Relaxed structures from a DFT study of BuNH2 adsorbed on diamond(100)-(2×1), with one H on each dimer atom

They can include metastable forms and reference structures, such as a clean host or a free molecule. Learned potentials proposed many of the starting structures, and made any amorphous part.

A slab (C132H43N), relaxed in r2SCAN+rVV10 with the first 64 atoms held:
176
Lattice="10.0616 0 0 0 10.0616 0 0 0 29" pbc="T T F"
H 0 0.053 5.001
H 2.515 0.054 5
H 5.031 0.055 5
H 7.546 0.054 5
H 0 2.539 5.028
H 2.516 2.54 5.028
H 5.031 2.541 5.029
H 7.546 2.54 5.028
H 0 5.085 5
H 2.516 5.085 5
H 5.031 5.085 5.001
H 7.546 5.085 5
H 0 7.57 5.028
H 2.517 7.57 5.029
H 5.031 7.57 5.028
H 7.545 7.57 5.029
C 0 0.473 6.012
C 2.515 0.473 6.011
C 5.031 0.474 6.012
C 7.546 0.473 6.011
C 0 2.096 6.029
C 2.515 2.097 6.029
C 5.031 2.097 6.03
C 7.546 2.097 6.029
C 0 5.504 6.012
C 2.515 5.504 6.012
C 5.031 5.504 6.012
C 7.546 5.504 6.012
C 0 7.127 6.03
C 2.516 7.127 6.03
C 5.031 7.127 6.029
C 7.546 7.127 6.03
C 1.258 0.11 6.818
C 3.773 0.11 6.818
C 6.288 0.11 6.818
C 8.804 0.11 6.818
C 1.258 2.446 6.843
C 3.773 2.446 6.844
C 6.289 2.446 6.844
C 8.804 2.446 6.843
C 1.258 5.141 6.818
C 3.773 5.141 6.819
C 6.288 5.141 6.819
C 8.804 5.141 6.818
C 1.258 7.477 6.843
C 3.774 7.477 6.843
C 6.288 7.477 6.843
C 8.804 7.477 6.843
C 1.258 3.808 7.638
C 3.773 3.808 7.638
C 6.289 3.808 7.638
C 8.804 3.808 7.638
C 1.258 8.839 7.638
C 3.773 8.839 7.638
C 6.288 8.839 7.638
C 8.804 8.839 7.638
C 1.258 1.258 7.823
C 3.773 1.258 7.823
C 6.288 1.258 7.823
C 8.804 1.258 7.823
C 1.258 6.289 7.823
C 3.773 6.289 7.824
C 6.288 6.289 7.824
C 8.804 6.289 7.823
C 0 3.808 8.563
C 2.515 3.808 8.563
C 5.031 3.808 8.563
C 7.546 3.808 8.563
C 0 8.839 8.563
C 2.515 8.839 8.563
C 5.03 8.84 8.563
C 7.546 8.839 8.563
C 0 1.261 8.675
C 2.515 1.261 8.675
C 5.031 1.261 8.675
C 7.546 1.261 8.675
C 0 6.292 8.675
C 2.515 6.292 8.675
C 5.031 6.292 8.675
C 7.546 6.292 8.675
C 0 2.556 9.457
C 2.515 2.556 9.457
C 5.031 2.556 9.457
C 7.546 2.555 9.457
C 0 7.587 9.456
C 2.515 7.587 9.456
C 5.03 7.587 9.456
C 7.546 7.587 9.456
C 0 0.008 9.569
C 2.515 0.008 9.569
C 5.031 0.008 9.569
C 7.546 0.008 9.569
C 0 5.039 9.568
C 2.515 5.039 9.569
C 5.031 5.039 9.568
C 7.546 5.039 9.568
C 1.258 2.558 10.309
C 3.773 2.558 10.309
C 6.288 2.558 10.308
C 8.804 2.558 10.308
C 1.258 7.589 10.308
C 3.773 7.589 10.308
C 6.288 7.589 10.307
C 8.804 7.589 10.307
C 1.258 0.009 10.495
C 3.773 0.009 10.495
C 6.289 0.009 10.494
C 8.804 0.009 10.495
C 1.258 5.04 10.494
C 3.773 5.04 10.494
C 6.288 5.04 10.493
C 8.804 5.039 10.493
C 1.258 1.371 11.29
C 3.773 1.371 11.29
C 6.288 1.371 11.29
C 8.804 1.371 11.29
C 1.258 3.707 11.314
C 3.773 3.707 11.313
C 6.289 3.707 11.313
C 8.804 3.707 11.313
C 1.258 6.402 11.288
C 3.773 6.402 11.288
C 6.288 6.402 11.286
C 8.805 6.401 11.287
C 1.258 8.737 11.313
C 3.773 8.737 11.313
C 6.288 8.737 11.313
C 8.804 8.737 11.313
C 0 1.722 12.103
C 2.515 1.722 12.103
C 5.031 1.722 12.103
C 7.546 1.722 12.103
C 0 3.345 12.121
C 2.515 3.345 12.12
C 5.031 3.345 12.119
C 7.546 3.345 12.119
C 0 6.749 12.103
C 2.515 6.751 12.102
C 5.031 6.752 12.101
C 7.546 6.75 12.099
C 0 8.373 12.12
C 2.515 8.374 12.12
C 5.031 8.374 12.119
C 7.546 8.374 12.119
H 0 1.282 13.106
H 2.515 1.281 13.106
H 5.031 1.281 13.105
H 7.546 1.282 13.105
H -0.001 3.766 13.131
H 2.515 3.765 13.132
H 5.032 3.764 13.131
H 7.548 3.764 13.131
H 0.004 6.304 13.103
H 2.513 6.309 13.104
H 5.031 6.308 13.101
H 7.543 6.298 13.095
H 0.003 8.795 13.131
H 2.514 8.794 13.131
H 5.031 8.796 13.13
H 7.545 8.797 13.13
H 8.754 7.22 14.792
H 6.243 7.454 14.872
H 3.702 7.558 14.932
H 7.404 5.239 15.077
H 4.901 5.356 15.188
N 8.776 6.69 15.659
C 6.256 6.9 15.82
C 7.495 6.01 15.852
C 3.724 7.022 15.885
C 4.952 6.125 15.969
H 2.795 6.454 15.966
H 8.918 7.369 16.398
H 6.331 7.654 16.614
H 3.731 7.77 16.682
H 7.541 5.473 16.805
H 4.955 5.585 16.922

A slab (C132H43N), relaxed in r2SCAN+rVV10 with the first 64 atoms held:
176
Lattice="10.0616 0 0 0 10.0616 0 0 0 29" pbc="T T F"
H 0 0.053 5.001
H 2.515 0.054 5
H 5.031 0.055 5
H 7.546 0.054 5
H 0 2.539 5.028
H 2.516 2.54 5.028
H 5.031 2.541 5.029
H 7.546 2.54 5.028
H 0 5.085 5
H 2.516 5.085 5
H 5.031 5.085 5.001
H 7.546 5.085 5
H 0 7.57 5.028
H 2.517 7.57 5.029
H 5.031 7.57 5.028
H 7.545 7.57 5.029
C 0 0.473 6.012
C 2.515 0.473 6.011
C 5.031 0.474 6.012
C 7.546 0.473 6.011
C 0 2.096 6.029
C 2.515 2.097 6.029
C 5.031 2.097 6.03
C 7.546 2.097 6.029
C 0 5.504 6.012
C 2.515 5.504 6.012
C 5.031 5.504 6.012
C 7.546 5.504 6.012
C 0 7.127 6.03
C 2.516 7.127 6.03
C 5.031 7.127 6.029
C 7.546 7.127 6.03
C 1.258 0.11 6.818
C 3.773 0.11 6.818
C 6.288 0.11 6.818
C 8.804 0.11 6.818
C 1.258 2.446 6.843
C 3.773 2.446 6.844
C 6.289 2.446 6.844
C 8.804 2.446 6.843
C 1.258 5.141 6.818
C 3.773 5.141 6.819
C 6.288 5.141 6.819
C 8.804 5.141 6.818
C 1.258 7.477 6.843
C 3.774 7.477 6.843
C 6.288 7.477 6.843
C 8.804 7.477 6.843
C 1.258 3.808 7.638
C 3.773 3.808 7.638
C 6.289 3.808 7.638
C 8.804 3.808 7.638
C 1.258 8.839 7.638
C 3.773 8.839 7.638
C 6.288 8.839 7.638
C 8.804 8.839 7.638
C 1.258 1.258 7.823
C 3.773 1.258 7.823
C 6.288 1.258 7.823
C 8.804 1.258 7.823
C 1.258 6.289 7.823
C 3.773 6.289 7.824
C 6.288 6.289 7.824
C 8.804 6.289 7.823
C 0 3.808 8.563
C 2.515 3.808 8.563
C 5.031 3.808 8.563
C 7.546 3.809 8.563
C 0 8.839 8.563
C 2.515 8.839 8.563
C 5.031 8.84 8.563
C 7.546 8.839 8.563
C 0 1.261 8.675
C 2.515 1.261 8.675
C 5.031 1.261 8.675
C 7.546 1.261 8.675
C 0 6.292 8.675
C 2.515 6.292 8.675
C 5.03 6.292 8.675
C 7.546 6.292 8.675
C 0 2.556 9.457
C 2.515 2.556 9.457
C 5.031 2.556 9.457
C 7.546 2.556 9.457
C 0 7.587 9.456
C 2.515 7.587 9.457
C 5.031 7.587 9.457
C 7.546 7.587 9.456
C 0 0.008 9.569
C 2.515 0.009 9.569
C 5.031 0.009 9.569
C 7.546 0.009 9.569
C 0 5.039 9.568
C 2.515 5.039 9.569
C 5.031 5.039 9.569
C 7.546 5.039 9.568
C 1.258 2.558 10.309
C 3.773 2.558 10.308
C 6.288 2.558 10.308
C 8.804 2.558 10.308
C 1.257 7.589 10.309
C 3.773 7.589 10.308
C 6.288 7.59 10.308
C 8.804 7.589 10.307
C 1.258 0.009 10.495
C 3.773 0.009 10.494
C 6.288 0.009 10.494
C 8.804 0.009 10.494
C 1.258 5.04 10.494
C 3.773 5.04 10.494
C 6.288 5.04 10.494
C 8.804 5.04 10.493
C 1.258 1.371 11.29
C 3.773 1.371 11.29
C 6.289 1.371 11.289
C 8.804 1.371 11.289
C 1.258 3.707 11.313
C 3.773 3.707 11.313
C 6.288 3.707 11.312
C 8.804 3.707 11.312
C 1.257 6.402 11.289
C 3.772 6.402 11.289
C 6.288 6.402 11.288
C 8.804 6.402 11.288
C 1.257 8.738 11.314
C 3.772 8.738 11.313
C 6.289 8.738 11.313
C 8.804 8.737 11.312
C 0 1.722 12.103
C 2.515 1.722 12.103
C 5.031 1.721 12.103
C 7.547 1.721 12.103
C 0 3.344 12.119
C 2.515 3.344 12.12
C 5.031 3.344 12.119
C 7.546 3.344 12.118
C -0.001 6.752 12.102
C 2.515 6.752 12.103
C 5.03 6.752 12.101
C 7.546 6.752 12.1
C -0.001 8.375 12.12
C 2.515 8.375 12.12
C 5.031 8.376 12.119
C 7.547 8.377 12.12
H 2.515 1.281 13.106
H 5.032 1.28 13.106
H 7.548 1.28 13.105
H 10.06 1.281 13.106
H -0.001 3.765 13.131
H 2.516 3.764 13.131
H 5.029 3.764 13.131
H 7.548 3.767 13.127
H 2.515 6.311 13.105
H 5.026 6.307 13.102
H 7.549 6.303 13.098
H 10.061 6.31 13.105
H 2.515 8.794 13.131
H 5.028 8.802 13.129
H 7.554 8.799 13.13
H 10.059 8.793 13.132
H 6.279 7.67 14.692
H 6.285 5.137 14.778
H 6.38 2.587 14.929
H 8.326 6.546 15.213
H 8.446 4.007 15.272
N 6.67 7.73 15.626
C 6.736 5.205 15.777
C 6.87 2.677 15.902
C 7.47 6.538 15.899
H 7.525 1.813 16.024
C 7.63 3.993 16.006
H 5.878 7.764 16.259
H 5.901 5.188 16.489
H 6.091 2.617 16.666
H 7.89 6.635 16.905
H 8.108 4.07 16.989

A slab (C132H43N), relaxed in r2SCAN+rVV10 with the first 64 atoms held:
176
Lattice="10.0616 0 0 0 10.0616 0 0 0 29" pbc="T T F"
H 0 0.053 5.001
H 2.515 0.054 5
H 5.031 0.055 5
H 7.546 0.054 5
H 0 2.539 5.028
H 2.516 2.54 5.028
H 5.031 2.541 5.029
H 7.546 2.54 5.028
H 0 5.085 5
H 2.516 5.085 5
H 5.031 5.085 5.001
H 7.546 5.085 5
H 0 7.57 5.028
H 2.517 7.57 5.029
H 5.031 7.57 5.028
H 7.545 7.57 5.029
C 0 0.473 6.012
C 2.515 0.473 6.011
C 5.031 0.474 6.012
C 7.546 0.473 6.011
C 0 2.096 6.029
C 2.515 2.097 6.029
C 5.031 2.097 6.03
C 7.546 2.097 6.029
C 0 5.504 6.012
C 2.515 5.504 6.012
C 5.031 5.504 6.012
C 7.546 5.504 6.012
C 0 7.127 6.03
C 2.516 7.127 6.03
C 5.031 7.127 6.029
C 7.546 7.127 6.03
C 1.258 0.11 6.818
C 3.773 0.11 6.818
C 6.288 0.11 6.818
C 8.804 0.11 6.818
C 1.258 2.446 6.843
C 3.773 2.446 6.844
C 6.289 2.446 6.844
C 8.804 2.446 6.843
C 1.258 5.141 6.818
C 3.773 5.141 6.819
C 6.288 5.141 6.819
C 8.804 5.141 6.818
C 1.258 7.477 6.843
C 3.774 7.477 6.843
C 6.288 7.477 6.843
C 8.804 7.477 6.843
C 1.258 3.808 7.638
C 3.773 3.808 7.638
C 6.289 3.808 7.638
C 8.804 3.808 7.638
C 1.258 8.839 7.638
C 3.773 8.839 7.638
C 6.288 8.839 7.638
C 8.804 8.839 7.638
C 1.258 1.258 7.823
C 3.773 1.258 7.823
C 6.288 1.258 7.823
C 8.804 1.258 7.823
C 1.258 6.289 7.823
C 3.773 6.289 7.824
C 6.288 6.289 7.824
C 8.804 6.289 7.823
C 0 3.809 8.563
C 2.515 3.809 8.563
C 5.031 3.809 8.563
C 7.546 3.809 8.563
C 0 8.839 8.563
C 2.515 8.839 8.563
C 5.031 8.839 8.563
C 7.546 8.839 8.563
C 0 1.261 8.675
C 2.515 1.261 8.675
C 5.031 1.261 8.675
C 7.546 1.261 8.675
C 0 6.292 8.675
C 2.515 6.292 8.675
C 5.031 6.292 8.675
C 7.546 6.292 8.675
C 0 2.556 9.456
C 2.515 2.556 9.456
C 5.031 2.556 9.456
C 7.546 2.556 9.456
C 0 7.587 9.457
C 2.515 7.587 9.457
C 5.031 7.587 9.457
C 7.546 7.587 9.457
C 0 0.008 9.569
C 2.515 0.008 9.569
C 5.031 0.008 9.569
C 7.546 0.008 9.569
C 0 5.039 9.568
C 2.515 5.039 9.569
C 5.031 5.039 9.569
C 7.546 5.039 9.569
C 1.257 2.559 10.307
C 3.773 2.559 10.307
C 6.288 2.558 10.308
C 8.804 2.558 10.307
C 1.258 7.589 10.309
C 3.773 7.589 10.309
C 6.289 7.589 10.308
C 8.804 7.589 10.308
C 1.258 0.009 10.494
C 3.773 0.009 10.494
C 6.288 0.009 10.494
C 8.804 0.009 10.494
C 1.258 5.04 10.494
C 3.773 5.039 10.494
C 6.288 5.04 10.494
C 8.804 5.04 10.493
C 1.258 1.372 11.288
C 3.773 1.371 11.288
C 6.288 1.371 11.289
C 8.804 1.371 11.289
C 1.259 3.707 11.312
C 3.772 3.706 11.312
C 6.288 3.707 11.313
C 8.803 3.707 11.312
C 1.259 6.401 11.29
C 3.773 6.401 11.289
C 6.288 6.401 11.289
C 8.804 6.401 11.289
C 1.258 8.738 11.314
C 3.773 8.738 11.314
C 6.288 8.738 11.313
C 8.804 8.738 11.314
C 0 1.723 12.102
C 2.515 1.723 12.1
C 5.03 1.722 12.101
C 7.546 1.722 12.102
C 0 3.346 12.116
C 2.516 3.346 12.121
C 5.03 3.345 12.12
C 7.546 3.345 12.119
C 0.001 6.752 12.102
C 2.516 6.75 12.105
C 5.03 6.751 12.103
C 7.546 6.752 12.102
C 0 8.375 12.12
C 2.516 8.374 12.121
C 5.031 8.374 12.119
C 7.546 8.375 12.12
H 0 1.28 13.104
H 2.516 1.275 13.099
H 5.031 1.28 13.104
H 7.546 1.281 13.105
H 2.519 3.774 13.128
H 5.026 3.765 13.131
H 7.546 3.764 13.13
H 10.06 3.773 13.125
H 0.001 6.309 13.104
H 2.517 6.303 13.105
H 5.028 6.31 13.105
H 7.546 6.311 13.105
H 0.001 8.795 13.132
H 2.517 8.795 13.132
H 5.032 8.792 13.131
H 7.545 8.795 13.131
H 1.045 2.797 14.848
H 3.477 2.352 14.925
H 4.276 10.004 14.984
H 1.816 0.45 15.085
N 2.035 4.486 15.542
H 1.218 5.08 15.454
C 1.636 3.089 15.722
C 2.853 2.186 15.811
C 2.482 0.712 15.917
C 3.699 9.859 15.901
H 3.416 8.806 15.951
H 2.541 4.812 16.359
H 0.997 2.924 16.604
H 4.362 0.01 16.743
H 3.465 2.474 16.676
H 1.901 0.545 16.831

A slab (C132H43N), relaxed in r2SCAN+rVV10 with the first 64 atoms held:
176
Lattice="10.0616 0 0 0 10.0616 0 0 0 29" pbc="T T F"
H 0 0.053 5.001
H 2.515 0.054 5
H 5.031 0.055 5
H 7.546 0.054 5
H 0 2.539 5.028
H 2.516 2.54 5.028
H 5.031 2.541 5.029
H 7.546 2.54 5.028
H 0 5.085 5
H 2.516 5.085 5
H 5.031 5.085 5.001
H 7.546 5.085 5
H 0 7.57 5.028
H 2.517 7.57 5.029
H 5.031 7.57 5.028
H 7.545 7.57 5.029
C 0 0.473 6.012
C 2.515 0.473 6.011
C 5.031 0.474 6.012
C 7.546 0.473 6.011
C 0 2.096 6.029
C 2.515 2.097 6.029
C 5.031 2.097 6.03
C 7.546 2.097 6.029
C 0 5.504 6.012
C 2.515 5.504 6.012
C 5.031 5.504 6.012
C 7.546 5.504 6.012
C 0 7.127 6.03
C 2.516 7.127 6.03
C 5.031 7.127 6.029
C 7.546 7.127 6.03
C 1.258 0.11 6.818
C 3.773 0.11 6.818
C 6.288 0.11 6.818
C 8.804 0.11 6.818
C 1.258 2.446 6.843
C 3.773 2.446 6.844
C 6.289 2.446 6.844
C 8.804 2.446 6.843
C 1.258 5.141 6.818
C 3.773 5.141 6.819
C 6.288 5.141 6.819
C 8.804 5.141 6.818
C 1.258 7.477 6.843
C 3.774 7.477 6.843
C 6.288 7.477 6.843
C 8.804 7.477 6.843
C 1.258 3.808 7.638
C 3.773 3.808 7.638
C 6.289 3.808 7.638
C 8.804 3.808 7.638
C 1.258 8.839 7.638
C 3.773 8.839 7.638
C 6.288 8.839 7.638
C 8.804 8.839 7.638
C 1.258 1.258 7.823
C 3.773 1.258 7.823
C 6.288 1.258 7.823
C 8.804 1.258 7.823
C 1.258 6.289 7.823
C 3.773 6.289 7.824
C 6.288 6.289 7.824
C 8.804 6.289 7.823
C 0 3.809 8.563
C 2.515 3.809 8.563
C 5.031 3.809 8.563
C 7.546 3.809 8.563
C 0 8.839 8.563
C 2.515 8.839 8.563
C 5.031 8.839 8.563
C 7.546 8.839 8.563
C 0 1.261 8.675
C 2.515 1.261 8.675
C 5.031 1.261 8.675
C 7.546 1.261 8.675
C 0 6.292 8.675
C 2.515 6.292 8.675
C 5.031 6.292 8.676
C 7.546 6.292 8.675
C 0 2.556 9.456
C 2.515 2.556 9.456
C 5.031 2.556 9.456
C 7.546 2.556 9.456
C 0 7.587 9.457
C 2.515 7.587 9.457
C 5.031 7.587 9.457
C 7.546 7.587 9.457
C 0 0.008 9.569
C 2.515 0.008 9.568
C 5.031 0.008 9.568
C 7.546 0.008 9.568
C 0 5.039 9.569
C 2.515 5.04 9.569
C 5.031 5.039 9.569
C 7.546 5.04 9.569
C 1.258 2.558 10.308
C 3.773 2.559 10.307
C 6.289 2.558 10.307
C 8.804 2.558 10.308
C 1.258 7.589 10.309
C 3.773 7.589 10.309
C 6.289 7.589 10.308
C 8.804 7.589 10.309
C 1.258 0.009 10.494
C 3.773 0.009 10.493
C 6.289 0.009 10.493
C 8.804 0.009 10.494
C 1.258 5.04 10.495
C 3.773 5.04 10.495
C 6.288 5.04 10.495
C 8.804 5.04 10.495
C 1.258 1.371 11.289
C 3.773 1.371 11.287
C 6.289 1.371 11.288
C 8.805 1.371 11.289
C 1.258 3.707 11.313
C 3.773 3.707 11.313
C 6.288 3.707 11.313
C 8.805 3.707 11.313
C 1.258 6.402 11.29
C 3.773 6.403 11.29
C 6.288 6.402 11.29
C 8.804 6.402 11.29
C 1.258 8.738 11.313
C 3.773 8.739 11.313
C 6.289 8.738 11.312
C 8.804 8.738 11.314
C 0 1.721 12.103
C 2.515 1.722 12.101
C 5.031 1.721 12.1
C 7.546 1.721 12.102
C 0 3.344 12.12
C 2.515 3.344 12.119
C 5.03 3.344 12.119
C 7.547 3.345 12.119
C 0 6.753 12.104
C 2.515 6.753 12.104
C 5.031 6.754 12.104
C 7.546 6.753 12.103
C 0 8.376 12.12
C 2.515 8.376 12.12
C 5.031 8.377 12.118
C 7.546 8.376 12.12
H 0.001 1.28 13.105
H 2.516 1.281 13.102
H 5.028 1.274 13.099
H 7.549 1.272 13.102
H 0 3.763 13.131
H 2.516 3.762 13.131
H 5.03 3.763 13.131
H 7.55 3.77 13.128
H 0 6.312 13.106
H 2.516 6.314 13.107
H 5.031 6.313 13.107
H 7.546 6.313 13.106
H 0.001 8.795 13.132
H 2.516 8.795 13.131
H 5.032 8.801 13.127
H 7.545 8.795 13.132
H 6.519 2.49 14.802
H 4.097 2.383 14.926
H 2.979 0.189 14.976
H 5.476 0.251 15.034
H 4.212 8.059 15.151
N 6.082 2.75 15.681
H 6.004 3.761 15.671
C 4.759 2.135 15.774
C 4.88 0.622 15.879
C 3.528 9.983 15.887
H 2.657 7.992 15.978
C 3.64 8.468 15.988
H 2.928 0.303 16.721
H 4.27 2.522 16.674
H 5.447 0.372 16.781
H 4.146 8.171 16.91
